Relaxed structures from a DFT study of an adlayer of NH on Al/Ni-terminated NiAl(110)

They can include metastable forms and reference structures, such as a clean host or a free molecule. Learned potentials proposed many of the starting structures, and made any amorphous part.

A slab (Al32H13N13Ni32), relaxed in rev-vdW-DF2 with the first 32 atoms held:
90
Lattice="9.9787 0 0 -3.3262 9.408 0 0 0 22.5" pbc="T T F"
Ni 0 0 6
Al 2.495 0 6
Ni 4.989 0 6
Al 7.484 0 6
Al -0.832 2.352 6
Ni 1.663 2.352 6
Al 4.158 2.352 6
Ni 6.652 2.352 6
Ni -1.663 4.704 6
Al 0.832 4.704 6
Ni 3.326 4.704 6
Al 5.821 4.704 6
Al -2.495 7.056 6
Ni 0 7.056 6
Al 2.495 7.056 6
Ni 4.989 7.056 6
Al 0.832 1.176 8.037
Ni 3.326 1.176 8.037
Al 5.821 1.176 8.037
Ni 8.316 1.176 8.037
Ni 0 3.528 8.037
Al 2.495 3.528 8.037
Ni 4.989 3.528 8.037
Al 7.484 3.528 8.037
Al -0.832 5.88 8.037
Ni 1.663 5.88 8.037
Al 4.158 5.88 8.037
Ni 6.653 5.88 8.037
Ni -1.663 8.232 8.037
Al 0.832 8.232 8.037
Ni 3.326 8.232 8.037
Al 5.821 8.232 8.037
Ni 3.295 4.656 9.927
Al 4.203 2.349 10.043
Ni 6.723 2.275 10.037
Al -0.752 2.373 10.026
Ni 8.115 4.646 10.027
Al 2.487 7.014 9.959
Ni 0.024 7.209 9.986
Al 2.527 0.029 10.115
Ni 5.019 0.031 10.116
Al 0.868 4.632 10.098
Al 5.725 4.704 10.098
Al 7.492 7.03 10.058
Ni 5.048 7.087 10.119
Ni -3.257 9.392 10.145
Al 4.198 9.384 10.077
Ni 1.707 2.303 10.154
H -0.559 5.811 11.333
N 0.183 5.188 11.78
Ni 4.397 3.81 11.948
Ni 3.296 7.892 11.882
Ni -1.497 8.051 11.941
Ni 3.38 1.284 11.993
Ni 8.36 1.487 11.957
Ni 2.334 5.457 11.956
Ni 6.547 5.915 12.009
Al 7.192 3.591 12.221
Al 5.926 1.052 12.311
Al 0.981 7.902 12.447
Al 5.695 8.277 12.405
Ni -0.21 3.401 12.474
Al 1.008 1.165 12.659
N 4.156 9.398 12.874
N 5.728 2.785 13.017
N 4.527 0.191 13.143
N -2.692 8.858 13.176
N 2.474 6.827 13.325
N -0.55 1.892 13.388
N 7.646 4.97 13.396
Al -0.585 5.55 13.512
N 5.555 6.762 13.519
N -0.429 7.341 13.518
N 2.42 1.966 13.581
Al 4.035 5.795 13.649
Al 2.28 3.793 13.88
H 4.144 9.392 13.91
H 5.501 2.901 14.011
H 4.33 0.372 14.135
H -2.502 8.536 14.13
N 0.481 4.216 14.237
H 7.078 4.908 14.25
H 9.047 1.942 14.338
H 6.216 6.743 14.301
H 2.05 6.954 14.257
H -0.632 7.96 14.305
H 2.806 1.444 14.377
N 3.558 4.598 14.923
H 0.111 3.681 15.032
H 4.175 4.106 15.569

A slab (Al32H13N13Ni32), relaxed in rev-vdW-DF2 with the first 32 atoms held:
90
Lattice="9.9787 0 0 -3.3262 9.408 0 0 0 22.5" pbc="T T F"
Ni 0 0 6
Al 2.495 0 6
Ni 4.989 0 6
Al 7.484 0 6
Al -0.832 2.352 6
Ni 1.663 2.352 6
Al 4.158 2.352 6
Ni 6.652 2.352 6
Ni -1.663 4.704 6
Al 0.832 4.704 6
Ni 3.326 4.704 6
Al 5.821 4.704 6
Al -2.495 7.056 6
Ni 0 7.056 6
Al 2.495 7.056 6
Ni 4.989 7.056 6
Al 0.832 1.176 8.037
Ni 3.326 1.176 8.037
Al 5.821 1.176 8.037
Ni 8.316 1.176 8.037
Ni 0 3.528 8.037
Al 2.495 3.528 8.037
Ni 4.989 3.528 8.037
Al 7.484 3.528 8.037
Al -0.832 5.88 8.037
Ni 1.663 5.88 8.037
Al 4.158 5.88 8.037
Ni 6.653 5.88 8.037
Ni -1.663 8.232 8.037
Al 0.832 8.232 8.037
Ni 3.326 8.232 8.037
Al 5.821 8.232 8.037
Al 4.109 2.394 9.897
Al 7.443 0.101 10.026
Ni 6.572 2.419 10.05
Al 5.739 4.732 10.006
Ni 0.109 7.146 10.036
Al 2.521 7.092 10.044
Ni -3.226 9.34 10
Al 2.491 0.014 10.091
Ni 4.961 0.015 10.14
Al 9.139 2.267 10.124
Ni 8.278 4.511 10.118
Al 0.786 4.706 10.07
Al 7.485 6.982 10.114
Ni 4.994 7.084 10.089
Ni 1.589 2.378 10.174
Ni 3.252 4.762 10.165
H -0.98 6.103 11.527
N -1.937 5.678 11.722
Ni 3.519 1.449 11.881
Ni 4.959 3.377 11.868
Ni 1.566 5.964 11.929
Ni 3.238 8.372 11.933
Al 5.603 8.746 12.027
Ni 7.825 1.602 12.054
Ni -0.094 3.591 12.095
Al 4.186 5.84 12.248
Ni -2.033 8.292 12.155
Al 0.951 1.271 12.384
Al 2.557 3.618 12.414
Ni 6.454 6.574 12.44
Al 0.721 8.405 12.401
Al 7.399 3.871 12.821
N 2.528 0.128 12.883
N 5.748 4.799 12.972
N 4.713 7.457 13.039
N 9.279 0.762 13.096
Al 5.631 1.383 13.32
N 1.214 2.813 13.341
N 2.806 5.231 13.269
N 4.142 2.467 13.391
N 0.55 6.819 13.355
N 2.172 9.004 13.47
Al -1.078 6.087 13.583
N 7.072 2.309 13.826
N -1.066 4.316 13.799
N -2.368 7.324 13.833
H 2.586 0.19 13.914
H 5.447 4.67 13.951
H 9.12 0.794 14.107
H 4.668 7.575 14.06
H 2.522 5.434 14.229
H 1.166 6.781 14.171
H 3.725 2.828 14.256
H 0.936 3.052 14.292
H 2.448 8.486 14.309
H 7.752 2.03 14.532
H -0.872 3.753 14.625
H -2.747 7.887 14.594

A slab (Al32H13N13Ni32), relaxed in rev-vdW-DF2 with the first 32 atoms held:
90
Lattice="9.9787 0 0 -3.3262 9.408 0 0 0 22.5" pbc="T T F"
Ni 0 0 6
Al 2.495 0 6
Ni 4.989 0 6
Al 7.484 0 6
Al -0.832 2.352 6
Ni 1.663 2.352 6
Al 4.158 2.352 6
Ni 6.652 2.352 6
Ni -1.663 4.704 6
Al 0.832 4.704 6
Ni 3.326 4.704 6
Al 5.821 4.704 6
Al -2.495 7.056 6
Ni 0 7.056 6
Al 2.495 7.056 6
Ni 4.989 7.056 6
Al 0.832 1.176 8.037
Ni 3.326 1.176 8.037
Al 5.821 1.176 8.037
Ni 8.316 1.176 8.037
Ni 0 3.528 8.037
Al 2.495 3.528 8.037
Ni 4.989 3.528 8.037
Al 7.484 3.528 8.037
Al -0.832 5.88 8.037
Ni 1.663 5.88 8.037
Al 4.158 5.88 8.037
Ni 6.653 5.88 8.037
Ni -1.663 8.232 8.037
Al 0.832 8.232 8.037
Ni 3.326 8.232 8.037
Al 5.821 8.232 8.037
Al 0.821 4.704 9.94
Al 4.212 9.366 9.907
Al 7.473 7.039 10.024
Al 2.547 0.043 10.056
Al -0.757 2.274 10.065
Ni 1.729 2.333 10.142
Al 4.219 2.298 10.073
Ni 3.373 4.635 10.148
Al 5.801 4.641 10.056
Al 2.577 6.994 10.067
Ni 0.125 7.243 10.051
Ni 6.719 2.315 10.163
Ni 8.188 4.524 10.192
Ni 5.055 6.962 10.166
Ni -3.22 9.362 10.166
Ni 1.737 9.365 10.181
N -0.409 5.433 11.301
H -0.852 6.443 11.332
Ni 8.261 0.875 11.896
Ni -1.547 8.191 11.933
Ni 3.573 8.357 11.886
Ni 3.585 1.013 12.026
Ni 5.195 3.335 12.012
Ni 0.437 3.503 11.988
Ni 1.768 5.447 11.971
Ni 6.727 5.744 11.968
Al 0.861 1.155 12.427
Al 2.738 3.333 12.419
Al 4.165 5.84 12.413
Al 1.061 8.067 12.427
Al 5.909 8.154 12.43
Al 7.674 3.322 12.454
N 2.598 6.961 12.831
N -0.74 2.249 12.854
Al 6.101 0.921 13.187
N 2.344 1.804 13.324
N 4.034 4.237 13.32
Al -0.552 5.596 13.253
N 5.587 6.594 13.309
N -0.413 7.386 13.348
N -2.708 8.973 13.317
N 7.785 4.913 13.426
N 4.276 9.301 13.431
N 4.538 0.143 13.541
N 6.296 2.661 13.516
N 0.944 4.59 13.533
H -0.749 2.205 13.888
H 2.617 6.984 13.865
H 5.921 6.359 14.246
H -0.595 7.892 14.215
H -2.361 8.722 14.245
H 2.613 1.575 14.283
H 4.344 4.06 14.278
H 7.238 4.905 14.287
H 4.735 8.983 14.291
H 3.988 0.244 14.394
H 6.016 3.129 14.379
H 1.421 4.261 14.376

A slab (Al32H13N13Ni32), relaxed in rev-vdW-DF2 with the first 32 atoms held:
90
Lattice="9.9787 0 0 -3.3262 9.408 0 0 0 22.5" pbc="T T F"
Ni 0 0 6
Al 2.495 0 6
Ni 4.989 0 6
Al 7.484 0 6
Al -0.832 2.352 6
Ni 1.663 2.352 6
Al 4.158 2.352 6
Ni 6.652 2.352 6
Ni -1.663 4.704 6
Al 0.832 4.704 6
Ni 3.326 4.704 6
Al 5.821 4.704 6
Al -2.495 7.056 6
Ni 0 7.056 6
Al 2.495 7.056 6
Ni 4.989 7.056 6
Al 0.832 1.176 8.037
Ni 3.326 1.176 8.037
Al 5.821 1.176 8.037
Ni 8.316 1.176 8.037
Ni 0 3.528 8.037
Al 2.495 3.528 8.037
Ni 4.989 3.528 8.037
Al 7.484 3.528 8.037
Al -0.832 5.88 8.037
Ni 1.663 5.88 8.037
Al 4.158 5.88 8.037
Ni 6.653 5.88 8.037
Ni -1.663 8.232 8.037
Al 0.832 8.232 8.037
Ni 3.326 8.232 8.037
Al 5.821 8.232 8.037
Al 4.173 2.341 9.954
Al -0.815 2.416 10.032
Ni 8.285 4.753 10.004
Al 2.441 7.02 10.029
Ni -0.056 7.068 10.005
Al 7.43 7.093 9.991
Ni -0.014 0.085 10.113
Ni 6.677 2.341 10.111
Ni 1.697 2.366 10.08
Al 0.831 4.704 10.063
Ni 3.323 4.668 10.081
Al 5.835 4.692 10.096
Ni 4.906 7.041 10.112
Al -0.816 9.398 10.096
Ni 1.682 9.388 10.111
Al 4.162 9.405 10.099
Ni 8.37 1.319 11.941
Ni 3.211 8.13 11.94
Ni 3.566 1.328 11.975
Ni 4.926 3.251 11.974
Ni -0.456 3.89 11.994
Ni 7.104 5.843 11.993
Ni 1.179 6.19 11.99
Ni -1.483 7.821 11.992
Al 5.948 8.145 12.247
Al 0.984 1.103 12.272
Al 4.282 5.762 12.272
Al 5.944 1.085 12.388
Al 2.418 3.584 12.572
N 5.844 4.666 12.93
N -0.79 9.399 12.931
N 9.55 0.306 13.149
N 0.831 2.798 13.061
N 2.635 5.341 13.062
N 4.562 7.36 13.148
N -0.075 5.353 13.162
N 3.804 2.602 13.345
N 7.237 1.959 13.442
N -2.432 7.01 13.416
N 2.226 8.979 13.439
Al 7.478 3.781 13.519
Al 0.586 8.149 13.52
H 0.589 4.884 13.804
H 2.221 0.13 13.913
H 5.608 4.915 13.914
H 0.531 2.805 14.045
H 2.525 5.625 14.044
H 9.299 0.494 14.124
H 4.3 7.534 14.122
H 6.894 7.467 14.075
H 7.535 1.456 14.287
H 4.141 2.365 14.284
H 2.799 8.866 14.285
Al -1.156 6.108 14.515
N 7.964 4.6 15.084
N -0.02 7.418 15.086
H 7.846 4.211 16.015
H 0.288 7.679 16.019

A slab (Al32H14N14Ni32), relaxed in rev-vdW-DF2 with the first 32 atoms held:
92
Lattice="9.9787 0 0 -3.3262 9.408 0 0 0 22.5" pbc="T T F"
Ni 0 0 6
Al 2.495 0 6
Ni 4.989 0 6
Al 7.484 0 6
Al -0.832 2.352 6
Ni 1.663 2.352 6
Al 4.158 2.352 6
Ni 6.652 2.352 6
Ni -1.663 4.704 6
Al 0.832 4.704 6
Ni 3.326 4.704 6
Al 5.821 4.704 6
Al -2.495 7.056 6
Ni 0 7.056 6
Al 2.495 7.056 6
Ni 4.989 7.056 6
Al 0.832 1.176 8.037
Ni 3.326 1.176 8.037
Al 5.821 1.176 8.037
Ni 8.316 1.176 8.037
Ni 0 3.528 8.037
Al 2.495 3.528 8.037
Ni 4.989 3.528 8.037
Al 7.484 3.528 8.037
Al -0.832 5.88 8.037
Ni 1.663 5.88 8.037
Al 4.158 5.88 8.037
Ni 6.653 5.88 8.037
Ni -1.663 8.232 8.037
Al 0.832 8.232 8.037
Ni 3.326 8.232 8.037
Al 5.821 8.232 8.037
Ni 3.35 4.687 9.904
Ni 5.001 7.038 9.909
Al 0.864 4.756 10.013
Ni -0.206 7.032 9.967
Al 7.432 7.093 10.047
Al 4.143 9.367 10.015
Al 2.449 0.06 10.098
Ni 4.948 0.121 10.13
Ni 6.726 2.34 10.064
Al -0.817 2.36 10.136
Al 4.138 2.365 10.052
Ni -1.642 4.649 10.072
Al 5.84 4.695 10.099
Ni -0.007 0.051 10.167
Ni 1.627 2.371 10.178
Al 2.591 6.986 10.198
H 0.625 7.877 11.387
N 1.679 7.959 11.498
Ni 4.508 3.76 11.874
Ni 6.313 6.266 11.882
Ni 8.079 0.914 12.014
Ni 3.194 1.345 12.047
Ni 0.214 3.866 12.023
Ni 2.342 5.167 12.04
Ni -1.776 8.32 11.998
Ni 4.293 7.857 12.062
Al 5.71 1.343 12.243
Al -0.941 5.958 12.224
Al 7.507 3.571 12.347
Al 0.642 1.328 12.592
H 4.622 5.564 12.77
N 9.033 2.461 12.943
N 3.775 6.181 12.88
N 5.874 3.006 13.042
N 7.534 5.299 13.065
N -0.473 7.423 13.247
N 4.49 0.532 13.364
N 1.114 4.752 13.429
Al 1.264 8.096 13.404
N 4.305 9.167 13.431
N 2.12 1.963 13.615
N -2.713 9.098 13.572
H 8.998 2.487 13.979
H 5.635 3.216 14.02
H 0.841 5.546 14.028
H 7.27 5.46 14.045
Al 2.451 3.68 14.105
H -0.962 7.343 14.148
Al 5.756 8.218 14.071
H 3.493 9.184 14.069
H 4.431 1.057 14.243
H 2.409 1.28 14.323
H -1.972 9.078 14.279
Al 3.635 6.301 14.827
N 2.152 7.401 14.841
N 3.439 4.512 15.319
N 5.283 7.033 15.304
H 1.776 7.69 15.749
H 4.042 4.085 16.019
H 5.88 6.597 16.004

A slab (Al32H14N14Ni32), relaxed in rev-vdW-DF2 with the first 32 atoms held:
92
Lattice="9.9787 0 0 -3.3262 9.408 0 0 0 22.5" pbc="T T F"
Ni 0 0 6
Al 2.495 0 6
Ni 4.989 0 6
Al 7.484 0 6
Al -0.832 2.352 6
Ni 1.663 2.352 6
Al 4.158 2.352 6
Ni 6.652 2.352 6
Ni -1.663 4.704 6
Al 0.832 4.704 6
Ni 3.326 4.704 6
Al 5.821 4.704 6
Al -2.495 7.056 6
Ni 0 7.056 6
Al 2.495 7.056 6
Ni 4.989 7.056 6
Al 0.832 1.176 8.037
Ni 3.326 1.176 8.037
Al 5.821 1.176 8.037
Ni 8.316 1.176 8.037
Ni 0 3.528 8.037
Al 2.495 3.528 8.037
Ni 4.989 3.528 8.037
Al 7.484 3.528 8.037
Al -0.832 5.88 8.037
Ni 1.663 5.88 8.037
Al 4.158 5.88 8.037
Ni 6.653 5.88 8.037
Ni -1.663 8.232 8.037
Al 0.832 8.232 8.037
Ni 3.326 8.232 8.037
Al 5.821 8.232 8.037
Ni 4.965 0.015 9.905
Ni -0.012 7.076 9.909
Al 0.845 4.745 10.015
Al -2.442 7.016 10.049
Ni 5.198 7.08 9.966
Al 4.126 9.353 10.014
Al 2.475 0.01 10.098
Ni -0.019 0.055 10.072
Al 4.178 2.337 10.053
Al 9.132 2.343 10.137
Ni 1.589 2.365 10.065
Ni 3.366 4.58 10.13
Al 5.864 4.643 10.1
Ni 6.689 2.332 10.177
Ni 8.321 4.651 10.166
Al 2.4 7.126 10.198
H 4.352 6.235 11.384
N 3.3 6.147 11.501
Ni 3.804 0.939 11.876
Ni -1.325 7.85 11.883
Ni 8.098 0.839 12.021
Ni 5.122 3.354 12.049
Ni 0.235 3.792 12.014
Ni 6.761 5.792 11.999
Ni 2.644 8.943 12.041
Ni 0.69 6.259 12.063
Al 2.604 3.356 12.244
Al 5.922 8.152 12.222
Al 0.803 1.131 12.35
Al 7.67 3.376 12.593
H 0.363 8.553 12.782
N -0.721 2.245 12.942
N 1.21 7.935 12.883
N 2.437 1.695 13.044
N -2.553 8.81 13.065
N 5.455 6.687 13.247
N 3.826 4.166 13.363
N 0.68 4.948 13.43
Al 3.72 6.009 13.404
N 3.876 9.355 13.428
N 6.194 2.736 13.619
N 7.697 5.014 13.573
H 2.673 1.487 14.022
H -0.686 2.22 13.978
H -2.291 8.648 14.045
H 4.151 8.559 14.023
Al 5.867 1.018 14.11
H 1.492 4.938 14.068
Al -0.773 5.896 14.07
H 5.94 6.773 14.149
H 3.883 3.642 14.243
H 5.904 3.418 14.327
H 6.956 5.034 14.282
N 2.827 6.697 14.841
Al 1.351 7.808 14.829
N 4.881 0.186 15.325
N -0.3 7.082 15.303
H 3.205 6.412 15.749
H 4.28 0.615 16.025
H -0.897 7.519 16.002
